Relaxed structures: Pmmn Ag3Sn(100) on Cmce Bi2TeO6(110)

3 cells of Ag3Sn(100) on 2 of Bi2TeO6(110), with [001] along [001]; the film is strained by +4.0% and −4.0% in the plane and +0.3% along its normal. The learned potential PET-MAD placed the film on the substrate, for up to three pairs of terminations. DFT then relaxed up to 6 Å on each side of the interface, with the rest of the substrate held and the rest of the film rigid, and the same atoms of each slab alone.

The interface (45 Ag, 32 Bi, 96 O, 15 Sn and 16 Te atoms), relaxed in r2SCAN+rVV10:
204
Lattice="5.3732 0 0 0 17.3408 0 0 0 46.08" pbc="T T F"
O 2.069 2.258 6.899
O 2.069 10.928 6.899
Bi 0.202 5.498 7.895
Bi 0.202 14.168 7.895
O 2.377 4.639 8.243
O 2.377 13.309 8.243
O 1.411 7.132 8.376
O 1.411 15.803 8.376
Te 2.682 2.768 8.517
O 4.197 7.064 8.468
Te 2.682 11.439 8.517
O 4.197 15.734 8.468
O 4.456 3.376 9.136
O 4.456 12.046 9.136
Bi 5.365 0.052 9.23
O 3.104 1.069 9.225
Bi 5.365 8.723 9.23
O 3.104 9.739 9.225
Bi 2.726 6.433 9.986
Bi 2.726 15.103 9.986
O 1.537 2.81 10.071
O 1.537 11.48 10.071
O 0.316 5.338 10.182
O 0.316 14.008 10.182
Te 5.364 3.627 10.944
O 1.328 8.023 10.934
Te 5.364 12.298 10.944
O 1.328 16.694 10.934
O 4.079 8.047 10.955
O 4.079 16.717 10.955
O 4.959 1.91 11.528
O 4.959 10.581 11.528
Bi 2.761 0.972 11.754
Bi 2.761 9.643 11.754
O 3.84 4.432 11.863
O 3.84 13.102 11.863
O 1.137 3.815 12.472
O 1.137 12.485 12.472
Bi 0.07 7.273 12.65
Bi 0.07 15.944 12.65
O 2.293 6.258 12.943
O 2.293 14.928 12.943
O 1.343 0.172 13.512
O 4.03 0.208 13.5
Te 2.687 4.525 13.506
O 1.343 8.842 13.512
O 4.03 8.879 13.5
Te 2.687 13.196 13.506
O 3.08 2.793 14.069
O 3.08 11.463 14.069
Bi 5.321 1.828 14.383
Bi 5.321 10.499 14.383
O 4.03 5.36 14.644
O 4.03 14.03 14.644
O 1.343 4.52 14.917
O 1.343 13.19 14.917
Bi 2.635 8.051 15.178
Bi 2.635 16.722 15.178
O 0.393 7.087 15.492
O 0.393 15.757 15.492
O 4.03 1.037 16.049
O 4.03 9.708 16.049
O 1.343 1.001 16.061
Te 0 5.354 16.055
O 1.343 9.671 16.061
Te 0 14.025 16.055
O 4.98 3.622 16.619
O 4.98 12.292 16.619
Bi 2.739 2.657 16.932
Bi 2.739 11.328 16.932
O 4.03 6.189 17.194
O 4.03 14.859 17.194
O 1.343 5.349 17.467
O 1.343 14.019 17.467
Bi 0.052 0.21 17.728
Bi 0.052 8.88 17.728
O 2.293 7.916 18.042
O 2.293 16.586 18.042
O 1.343 1.83 18.611
O 4.03 1.866 18.599
Te 2.687 6.183 18.605
O 1.343 10.5 18.611
O 4.03 10.537 18.599
Te 2.687 14.854 18.605
O 3.08 4.451 19.168
O 3.08 13.121 19.168
Bi 5.321 3.486 19.482
Bi 5.321 12.157 19.482
O 4.03 7.018 19.743
O 4.03 15.688 19.743
O 1.343 6.178 20.016
O 1.343 14.848 20.016
Bi 2.635 1.039 20.278
Bi 2.635 9.709 20.278
O 0.393 0.074 20.591
O 0.393 8.745 20.591
O 4.03 2.695 21.149
O 4.03 11.366 21.149
O 1.343 2.659 21.161
Te 0 7.012 21.155
O 1.343 11.329 21.161
Te 0 15.683 21.155
O 4.98 5.28 21.718
O 4.98 13.95 21.718
Bi 2.728 4.3 22.021
Bi 2.686 12.953 21.97
O 3.908 7.815 22.218
O 3.98 16.489 22.291
O 1.246 15.782 22.637
O 1.244 7.117 22.663
Bi 0.049 1.877 22.87
Bi 0.023 10.507 22.862
O 2.358 9.674 23.221
O 2.424 0.902 23.397
O 1.292 12.193 23.616
O 3.978 12.16 23.646
O 1.32 3.496 23.682
O 3.994 3.482 23.712
Te 2.709 7.893 23.745
Te 2.697 16.433 23.755
O 2.979 14.586 24.126
O 3.032 6.084 24.281
Bi 5.223 13.781 24.373
Bi 5.257 5.096 24.611
O 4.296 8.546 24.73
O 4.212 16.629 25.054
O 1.633 7.994 25.296
Bi 2.517 11.285 25.302
O 1.534 16.378 25.292
O 0.137 1.758 25.442
Bi 2.563 2.793 25.44
O 0.272 10.665 25.486
O 1.248 4.362 26.225
O 3.886 4.437 26.246
O 1.414 13.07 26.206
O 4.055 13.157 26.25
Te 5.229 0.21 26.42
Te 5.167 9.021 26.441
Bi 2.552 6.156 26.657
Bi 2.52 14.84 26.722
O 4.666 6.986 27.026
O 3.593 9.766 27.239
O 3.667 0.817 27.381
Sn 5.371 12.774 27.765
O 0.438 14.798 27.904
Ag 5.199 4.195 28.218
Sn 4.701 6.952 29.183
Sn 4.491 1.707 29.276
Ag 1.927 8.794 29.338
Ag 4.669 10.325 29.371
Ag 1.745 0.23 29.509
Ag 1.97 3.062 29.516
Ag 1.944 11.697 29.536
Ag 1.956 5.909 29.592
Ag 4.672 15.939 29.574
Ag 2.043 14.597 29.674
Ag 0.263 8.8 31.677
Ag 0.209 0.197 31.84
Ag 2.914 1.605 31.831
Sn 3.064 4.489 31.846
Ag 2.915 7.408 31.841
Sn 2.992 10.265 31.771
Ag 0.264 11.696 31.839
Ag 2.967 13.121 31.82
Sn 2.971 16.05 31.827
Ag 0.317 3.068 31.89
Ag 0.312 5.931 31.918
Ag 0.284 14.553 31.903
Ag 2.033 0.151 34.239
Sn 4.716 1.602 34.237
Ag 2.027 3.054 34.237
Ag 4.809 4.491 34.237
Ag 2.033 5.931 34.239
Sn 4.716 7.382 34.237
Ag 2.027 8.834 34.237
Ag 4.809 10.272 34.237
Ag 2.033 11.712 34.239
Sn 4.716 13.163 34.237
Ag 2.027 14.614 34.237
Ag 4.809 16.052 34.237
Ag 0.294 0.189 36.646
Ag 2.986 1.606 36.638
Ag 0.294 3.02 36.644
Sn 3 4.495 36.62
Ag 0.294 5.969 36.646
Ag 2.986 7.386 36.638
Ag 0.294 8.8 36.644
Sn 3 10.276 36.62
Ag 0.294 11.749 36.646
Ag 2.986 13.166 36.638
Ag 0.294 14.581 36.644
Sn 3 16.056 36.62
Ag 2.032 0.17 38.969
Ag 2.025 3.041 38.969
Ag 4.795 4.496 39.026
Ag 2.032 5.95 38.969
Ag 2.025 8.822 38.969
Ag 4.795 10.276 39.026
Ag 2.032 11.731 38.969
Ag 2.025 14.602 38.969
Ag 4.795 16.056 39.026
Sn 4.755 1.607 39.245
Sn 4.755 7.387 39.245
Sn 4.755 13.168 39.245

The strained slab of Pmmn Ag3Sn(100) alone (45 Ag and 15 Sn atoms), relaxed in r2SCAN+rVV10:
60
Lattice="5.3732 0 0 0 17.3408 0 0 0 23.04" pbc="T T F"
Sn 4.668 1.531 6.576
Sn 4.668 7.312 6.575
Sn 4.669 13.092 6.575
Ag 4.73 4.422 6.706
Ag 4.73 10.203 6.706
Ag 4.731 15.982 6.705
Ag 1.965 0.096 6.751
Ag 1.963 2.967 6.752
Ag 1.963 5.876 6.752
Ag 1.963 8.747 6.751
Ag 1.964 11.656 6.752
Ag 1.966 14.528 6.751
Ag 0.243 0.111 9.106
Ag 2.924 1.531 9.121
Ag 0.242 2.95 9.106
Sn 2.933 4.421 9.118
Ag 0.243 5.891 9.107
Ag 2.926 7.311 9.121
Ag 0.243 8.73 9.105
Sn 2.934 10.201 9.118
Ag 0.243 11.671 9.108
Ag 2.925 13.092 9.121
Ag 0.243 14.511 9.104
Sn 2.934 15.982 9.119
Ag 1.971 0.079 11.52
Sn 4.655 1.53 11.518
Ag 1.966 2.982 11.518
Ag 4.747 4.419 11.518
Ag 1.971 5.859 11.52
Sn 4.655 7.31 11.518
Ag 1.966 8.762 11.518
Ag 4.747 10.199 11.518
Ag 1.971 11.639 11.52
Sn 4.655 13.09 11.518
Ag 1.966 14.542 11.518
Ag 4.747 15.98 11.518
Ag 0.232 0.116 13.926
Ag 2.925 1.534 13.919
Ag 0.233 2.948 13.925
Sn 2.938 4.423 13.901
Ag 0.232 5.896 13.926
Ag 2.925 7.314 13.919
Ag 0.233 8.728 13.925
Sn 2.938 10.203 13.901
Ag 0.232 11.677 13.926
Ag 2.925 13.094 13.919
Ag 0.233 14.508 13.925
Sn 2.938 15.983 13.901
Ag 1.971 0.098 16.25
Ag 1.964 2.969 16.25
Ag 4.733 4.423 16.306
Ag 1.971 5.878 16.25
Ag 1.964 8.749 16.25
Ag 4.733 10.204 16.306
Ag 1.971 11.658 16.25
Ag 1.964 14.53 16.25
Ag 4.733 15.984 16.306
Sn 4.693 1.535 16.526
Sn 4.693 7.315 16.526
Sn 4.693 13.095 16.526

The interface (45 Ag, 32 Bi, 96 O, 15 Sn and 16 Te atoms), relaxed in r2SCAN+rVV10:
204
Lattice="5.3732 0 0 0 17.3408 0 0 0 46.08" pbc="T T F"
O 3.793 2.498 7.018
O 3.793 11.168 7.018
Bi 0.046 5.441 7.829
Bi 0.046 14.112 7.829
O 2.167 4.553 7.865
O 2.167 13.224 7.865
O 1.271 7.091 8.263
O 1.271 15.761 8.263
Te 2.697 2.815 8.432
O 4.05 7.051 8.37
Te 2.697 11.485 8.432
O 4.05 15.722 8.37
Bi 5.258 0.024 9.114
Bi 5.258 8.694 9.114
O 2.835 1.089 9.179
O 2.835 9.759 9.179
O 0.895 2.756 9.385
O 0.895 11.427 9.385
O 3.68 3.693 9.808
O 3.68 12.363 9.808
Bi 2.614 6.435 9.9
Bi 2.614 15.105 9.9
O 0.282 5.318 10.052
O 0.282 13.988 10.052
O 1.255 8.027 10.827
O 1.255 16.698 10.827
Te 5.331 3.627 10.885
O 3.987 8.032 10.864
Te 5.331 12.297 10.885
O 3.987 16.703 10.864
O 4.993 1.924 11.565
O 4.993 10.594 11.565
Bi 2.712 0.974 11.689
Bi 2.712 9.645 11.689
O 1.556 3.71 12.007
O 1.556 12.38 12.007
O 4.268 4.586 12.175
O 4.268 13.256 12.175
Bi 0.028 7.266 12.565
Bi 0.028 15.936 12.565
O 2.293 6.258 12.858
O 2.293 14.928 12.858
O 1.343 0.172 13.428
O 4.03 0.208 13.416
Te 2.687 4.525 13.422
O 1.343 8.842 13.428
O 4.03 8.879 13.416
Te 2.687 13.196 13.422
O 3.08 2.793 13.985
O 3.08 11.463 13.985
Bi 5.321 1.828 14.299
Bi 5.321 10.499 14.299
O 4.03 5.36 14.56
O 4.03 14.03 14.56
O 1.343 4.52 14.833
O 1.343 13.19 14.833
Bi 2.635 8.051 15.094
Bi 2.635 16.722 15.094
O 0.393 7.087 15.408
O 0.393 15.757 15.408
O 1.343 1.001 15.977
O 4.03 1.037 15.965
Te 0 5.354 15.971
O 1.343 9.671 15.977
O 4.03 9.708 15.965
Te 0 14.025 15.971
O 4.98 3.622 16.535
O 4.98 12.292 16.535
Bi 2.739 2.657 16.848
Bi 2.739 11.328 16.848
O 4.03 6.189 17.11
O 4.03 14.859 17.11
O 1.343 5.349 17.383
O 1.343 14.019 17.383
Bi 0.052 0.21 17.644
Bi 0.052 8.88 17.644
O 2.293 7.916 17.958
O 2.293 16.586 17.958
O 1.343 1.83 18.527
O 4.03 1.866 18.515
Te 2.687 6.183 18.521
O 1.343 10.5 18.527
O 4.03 10.537 18.515
Te 2.687 14.854 18.521
O 3.08 4.451 19.084
O 3.08 13.121 19.084
Bi 5.321 3.486 19.398
Bi 5.321 12.157 19.398
O 4.03 7.018 19.659
O 4.03 15.688 19.659
O 1.343 6.178 19.932
O 1.343 14.848 19.932
Bi 2.635 1.039 20.194
Bi 2.635 9.709 20.194
O 0.393 0.074 20.507
O 0.393 8.745 20.507
O 1.343 2.659 21.076
O 4.03 2.695 21.065
Te 0 7.012 21.071
O 1.343 11.329 21.076
O 4.03 11.366 21.065
Te 0 15.683 21.071
O 4.98 5.28 21.634
O 4.98 13.95 21.634
Bi 2.76 4.295 21.921
Bi 2.74 12.95 21.887
O 4.083 7.829 22.306
O 4.094 16.489 22.327
O 1.408 7.007 22.434
O 1.39 15.692 22.44
Bi 0.087 1.857 22.806
Bi 0.048 10.467 22.773
O 2.29 9.63 23.018
O 2.348 0.905 23.215
O 1.365 3.494 23.62
O 4.035 3.51 23.624
O 1.373 12.161 23.554
O 4.04 12.153 23.555
Te 2.642 7.894 23.658
Te 2.679 16.462 23.689
O 2.991 6.096 24.236
O 2.931 14.614 24.167
Bi 0.012 13.732 24.294
Bi 0.013 5.121 24.476
O 1.121 7.795 24.98
O 3.762 8.582 24.99
O 1.168 16.358 25.024
O 3.83 16.82 25.145
O 0.453 10.482 25.221
Bi 2.593 11.281 25.228
O 0.283 1.781 25.348
Bi 2.679 2.81 25.338
O 1.458 4.499 26.113
O 4.121 13.04 26.103
O 1.448 13.082 26.129
O 4.086 4.481 26.177
Te 0.354 0.209 26.357
Te 0.211 8.934 26.381
Bi 2.797 6.199 26.533
Bi 2.983 14.862 26.556
O 5.238 6.933 27.132
O 2.016 0.582 27.175
O 1.895 9.241 27.224
Sn 0.115 12.879 27.707
O 5.018 14.875 27.668
Ag 0.122 4.087 28.037
Sn 4.944 6.769 29.187
Ag 4.962 10.55 29.224
Ag 2.567 8.78 29.284
Ag 2.33 0.108 29.361
Sn 4.924 1.764 29.422
Ag 2.295 2.994 29.404
Ag 2.286 11.756 29.359
Ag 2.244 5.822 29.505
Ag 2.198 14.529 29.494
Ag 5.052 16.126 29.49
Ag 0.54 8.768 31.354
Sn 3.322 10.252 31.636
Ag 0.613 0.194 31.71
Sn 3.422 4.434 31.749
Ag 3.172 7.392 31.749
Ag 0.628 11.654 31.739
Ag 3.272 13.113 31.706
Sn 3.258 16.005 31.712
Ag 3.22 1.572 31.753
Ag 0.653 3.059 31.753
Ag 0.626 5.932 31.814
Ag 0.547 14.539 31.77
Ag 2.344 0.127 34.121
Sn 5.027 1.578 34.12
Ag 2.338 3.03 34.12
Ag 5.119 4.467 34.12
Ag 2.344 5.907 34.121
Sn 5.027 7.358 34.12
Ag 2.338 8.81 34.12
Ag 5.119 10.247 34.12
Ag 2.344 11.687 34.121
Sn 5.027 13.138 34.12
Ag 2.338 14.59 34.12
Ag 5.119 16.028 34.12
Ag 0.605 0.164 36.528
Ag 3.297 1.582 36.521
Ag 0.605 2.996 36.527
Sn 3.311 4.471 36.503
Ag 0.605 5.945 36.528
Ag 3.297 7.362 36.521
Ag 0.605 8.776 36.527
Sn 3.311 10.251 36.503
Ag 0.605 11.725 36.528
Ag 3.297 13.142 36.521
Ag 0.605 14.556 36.527
Sn 3.311 16.032 36.503
Ag 2.343 0.146 38.852
Ag 2.336 3.017 38.852
Ag 5.105 4.471 38.908
Ag 2.343 5.926 38.852
Ag 2.336 8.797 38.852
Ag 5.105 10.252 38.908
Ag 2.343 11.706 38.852
Ag 2.336 14.578 38.852
Ag 5.105 16.032 38.908
Sn 5.065 1.583 39.128
Sn 5.065 7.363 39.128
Sn 5.065 13.143 39.128

The interface (45 Ag, 32 Bi, 96 O, 15 Sn and 16 Te atoms), relaxed in r2SCAN+rVV10:
204
Lattice="5.3732 0 0 0 17.3408 0 0 0 46.08" pbc="T T F"
Bi 2.914 0.173 6.655
Bi 2.914 8.844 6.655
O 1.571 2.094 6.912
O 1.571 10.765 6.912
O 2.406 4.865 7.355
O 2.406 13.536 7.355
O 4.244 7.696 7.916
O 4.244 16.366 7.916
O 3.819 1.693 7.984
O 1.657 7.854 7.968
O 3.819 10.364 7.984
O 1.657 16.525 7.968
Te 2.621 3.209 8.072
Te 2.621 11.88 8.072
Bi 0.133 0.385 9.134
Bi 0.133 9.055 9.134
O 4.121 4.002 9.15
O 4.121 12.672 9.15
Bi 2.858 6.626 9.371
Bi 2.858 15.297 9.371
O 1.512 2.92 9.58
O 1.512 11.591 9.58
O 0.572 5.553 10.28
O 0.572 14.223 10.28
O 4.089 8.128 10.601
O 4.089 16.799 10.601
Te 0.01 3.819 10.672
O 1.45 8.027 10.695
Te 0.01 12.489 10.672
O 1.45 16.698 10.695
O 4.94 2.044 11.095
O 4.94 10.715 11.095
Bi 2.771 0.984 11.692
Bi 2.771 9.654 11.692
O 4.006 4.577 11.812
O 4.006 13.247 11.812
O 1.297 3.638 12.165
O 1.297 12.309 12.165
Bi 0.18 7.133 12.259
Bi 0.18 15.803 12.259
O 2.293 6.258 12.707
O 2.293 14.928 12.707
O 1.343 0.172 13.276
O 4.03 0.208 13.264
Te 2.687 4.525 13.27
O 1.343 8.842 13.276
O 4.03 8.879 13.264
Te 2.687 13.196 13.27
O 3.08 2.793 13.833
O 3.08 11.463 13.833
Bi 5.321 1.828 14.147
Bi 5.321 10.499 14.147
O 4.03 5.36 14.408
O 4.03 14.03 14.408
O 1.343 4.52 14.681
O 1.343 13.19 14.681
Bi 2.635 8.051 14.943
Bi 2.635 16.722 14.943
O 0.393 7.087 15.256
O 0.393 15.757 15.256
O 1.343 1.001 15.826
O 4.03 1.037 15.814
Te 0 5.354 15.82
O 1.343 9.671 15.826
O 4.03 9.708 15.814
Te 0 14.025 15.82
O 4.98 3.622 16.383
O 4.98 12.292 16.383
Bi 2.739 2.657 16.697
Bi 2.739 11.328 16.697
O 4.03 6.189 16.958
O 4.03 14.859 16.958
O 1.343 5.349 17.231
O 1.343 14.019 17.231
Bi 0.052 0.21 17.492
Bi 0.052 8.88 17.492
O 2.293 7.916 17.806
O 2.293 16.586 17.806
O 1.343 1.83 18.375
O 4.03 1.866 18.363
Te 2.687 6.183 18.369
O 1.343 10.5 18.375
O 4.03 10.537 18.363
Te 2.687 14.854 18.369
O 3.08 4.451 18.933
O 3.08 13.121 18.933
Bi 5.321 3.486 19.246
Bi 5.321 12.157 19.246
O 4.03 7.018 19.508
O 4.03 15.688 19.508
O 1.343 6.178 19.781
O 1.343 14.848 19.781
Bi 2.635 1.039 20.042
Bi 2.635 9.709 20.042
O 0.393 0.074 20.356
O 0.393 8.745 20.356
O 1.343 2.659 20.925
O 4.03 2.695 20.913
Te 0 7.012 20.919
O 1.343 11.329 20.925
O 4.03 11.366 20.913
Te 0 15.683 20.919
O 4.98 5.28 21.482
O 4.98 13.95 21.482
Bi 2.806 4.45 21.835
Bi 2.813 13.015 21.831
O 4.009 7.88 22.033
O 3.956 16.539 22.018
O 1.33 6.977 22.344
O 1.246 15.715 22.414
Bi 0.07 1.903 22.49
Bi 0.1 10.489 22.547
O 2.309 9.52 23.026
O 2.302 0.861 23.098
O 4.102 3.551 23.396
O 1.36 3.492 23.503
O 1.383 12.12 23.466
O 4.097 12.186 23.452
Te 2.674 16.419 23.513
Te 2.709 7.744 23.558
O 3.234 5.941 23.779
O 3.121 14.68 23.926
Bi 0.033 5.163 24.436
Bi 0.111 13.653 24.516
O 4.187 8.535 24.627
O 4.19 17.194 24.638
Bi 2.79 2.667 24.997
O 1.47 7.606 24.977
Bi 2.749 11.227 25.028
O 1.431 16.379 25.093
O 0.516 10.285 25.538
O 0.839 1.505 25.996
O 4.333 3.994 25.98
O 1.63 4.195 26.123
O 4.23 12.713 26.095
O 1.525 12.771 26.053
Te 5.344 17.189 26.127
Te 5.234 8.466 26.271
O 4.185 6.786 26.692
O 4.007 0.871 27.132
O 3.99 9.715 27.224
Bi 0.169 11.593 27.212
Bi 0.286 3.242 27.343
O 0.145 15.906 27.43
Sn 3.693 6.439 28.626
Sn 3.637 0.786 29.21
Ag 3.558 9.242 29.405
Ag 0.927 7.992 29.47
Ag 3.454 15.336 29.628
Ag 0.889 16.676 29.591
Ag 3.472 3.788 29.712
Ag 0.968 5.247 29.66
Sn 3.476 12.524 29.691
Ag 0.84 13.829 29.723
Ag 1.175 2.107 29.845
Ag 1.158 10.828 29.843
Ag 2.612 8.065 31.884
Sn 5.248 9.424 31.944
Ag 5.339 0.826 32.016
Sn 5.345 3.75 31.98
Ag 5.358 6.614 32.004
Ag 5.358 12.338 32.033
Sn 5.226 15.29 32.05
Ag 2.563 16.774 32.011
Ag 2.7 2.307 32.135
Ag 2.624 5.224 32.076
Ag 2.719 10.955 32.091
Ag 2.553 13.844 32.083
Sn 3.58 0.844 34.426
Ag 0.895 2.296 34.426
Ag 3.487 3.733 34.426
Ag 0.89 5.173 34.428
Sn 3.58 6.624 34.426
Ag 0.895 8.076 34.426
Ag 3.487 9.514 34.426
Ag 0.89 10.954 34.428
Sn 3.58 12.405 34.426
Ag 0.895 13.857 34.426
Ag 3.487 15.294 34.426
Ag 0.89 16.734 34.428
Ag 5.31 0.848 36.827
Ag 2.628 2.262 36.833
Sn 5.296 3.737 36.809
Ag 2.629 5.211 36.835
Ag 5.31 6.628 36.827
Ag 2.628 8.042 36.833
Sn 5.296 9.518 36.809
Ag 2.629 10.991 36.835
Ag 5.31 12.408 36.827
Ag 2.628 13.823 36.833
Sn 5.296 15.298 36.809
Ag 2.629 16.771 36.835
Ag 0.897 2.283 39.158
Ag 3.501 3.738 39.215
Ag 0.891 5.192 39.158
Ag 0.897 8.064 39.158
Ag 3.501 9.518 39.215
Ag 0.891 10.973 39.158
Ag 0.897 13.844 39.158
Ag 3.501 15.298 39.215
Ag 0.891 16.753 39.158
Sn 3.541 0.849 39.434
Sn 3.541 6.629 39.434
Sn 3.541 12.41 39.434
